Relaxed surfaces of Ca5P3 (C2/m)

Miller indices refer to the conventional cell with roughly a = 8.2 Å, b = 14.2 Å, c = 6.8 Å, beta = 91.3°. A slab's termination, or an adsorbate's site, needn't be the most stable one. Unless it was free, the lattice is the bulk crystal's, which may come from another functional.

A (001) slab (20 Ca and 12 P atoms, net moment 2 μB), relaxed in r2SCAN with the first 14 atoms held:
32
Lattice="8.1945 0 0 -4.052 7.1225 0 0 0 27.5588" pbc="T T F"
Ca 5.155 5.265 12.378
Ca 2.027 7.085 12.378
P 6.601 2.745 12.583
P -0.878 7.095 12.583
P 2.5 4.298 12.802
Ca 1.023 1.759 13.163
Ca 4.249 2.203 14.396
Ca -0.186 4.782 14.396
Ca 3.04 5.226 15.63
P 1.563 2.687 15.99
P 5.656 4.24 16.209
P 0.888 7.012 16.209
Ca 7.102 1.72 16.414
Ca -2.017 7.023 16.414
Ca 4.077 2.412 7.525
Ca 0.08 4.737 7.525
P 4.893 0.041 9.003
P 1.68 2.889 9.049
P -2.384 4.274 9.003
Ca 3.172 5.453 8.978
Ca 2.087 0.023 9.647
Ca -1.012 1.825 9.647
Ca 3.925 2.472 10.983
Ca 0.208 4.634 10.983
Ca 3.914 2.375 17.901
Ca 0.129 4.577 17.901
P 6.757 2.397 19.239
P -1.257 7.059 19.239
P 2.583 4.441 19.426
Ca 5.325 4.848 19.639
Ca 1.58 7.026 19.639
Ca 1.196 2.056 20.08

A (001) slab (20 Ca and 12 P atoms, net moment 2 μB), relaxed in r2SCAN with the first 15 atoms held:
32
Lattice="8.1945 0 0 -4.052 7.1225 0 0 0 27.3672" pbc="T T F"
Ca 4.249 2.203 10.953
Ca -0.186 4.782 10.953
Ca 3.04 5.226 12.186
P 1.563 2.687 12.547
P 5.656 4.24 12.766
P 0.888 7.012 12.766
Ca 7.102 1.72 12.971
Ca -2.017 7.023 12.971
Ca 3.86 2.337 14.396
Ca 0.123 4.51 14.396
Ca 5.075 5.128 15.821
Ca 1.947 6.947 15.821
P 6.521 2.608 16.026
P -0.958 6.958 16.026
P 2.42 4.16 16.245
Ca 3.815 2.389 7.5
Ca 0.19 4.497 7.5
P 6.49 2.852 8.904
P -0.731 7.051 8.904
P 2.466 4.24 9.251
Ca 5.141 5.34 9.288
Ca 2.099 7.109 9.288
Ca 1.003 1.724 9.751
Ca 0.983 1.69 16.661
Ca 4.182 2.202 17.884
Ca -0.154 4.724 17.884
P 5.542 4.489 19.252
P 1.161 7.037 19.252
P 1.379 2.372 19.368
Ca 2.819 4.846 19.469
Ca 6.878 2.063 19.952
Ca -1.608 6.998 19.952

A (110) slab (20 Ca and 12 P atoms, net moment 4 μB), relaxed in r2SCAN with the first 12 atoms held:
32
Lattice="6.888 0 0 0.0952 8.1939 0 0 0 27.4693" pbc="T T F"
Ca 4.726 1.048 11.026
Ca 1.545 7.164 11
Ca 1.45 2.098 12.819
P 5.295 3.193 12.824
P 1.689 5.001 12.834
Ca 5.533 6.096 12.838
Ca 2.257 7.146 14.631
Ca 5.438 1.03 14.657
Ca 3.444 3.906 15.1
Ca 6.888 4.255 15.303
P 1.593 1.575 15.606
P 5.059 6.573 15.616
Ca 6.002 5.199 7.546
Ca 2.557 3.039 7.573
Ca 3.566 7.804 8.103
Ca 0.032 0.417 8.165
P 5.201 2.642 8.494
P 1.803 5.606 8.48
P 1.958 1.593 10.037
P 5.453 6.638 10.038
Ca 0.139 3.921 10.387
Ca 3.592 4.318 10.53
P 5.229 2.471 17.321
P 1.818 5.67 17.31
Ca 6.887 7.954 17.447
Ca 3.357 0.184 17.798
Ca 1.235 3.016 18.042
Ca 4.582 5.104 18.075
P 5.305 7.017 19.814
P 1.508 1.076 19.863
Ca 5.614 1.455 20.197
Ca 1.217 6.608 20.159
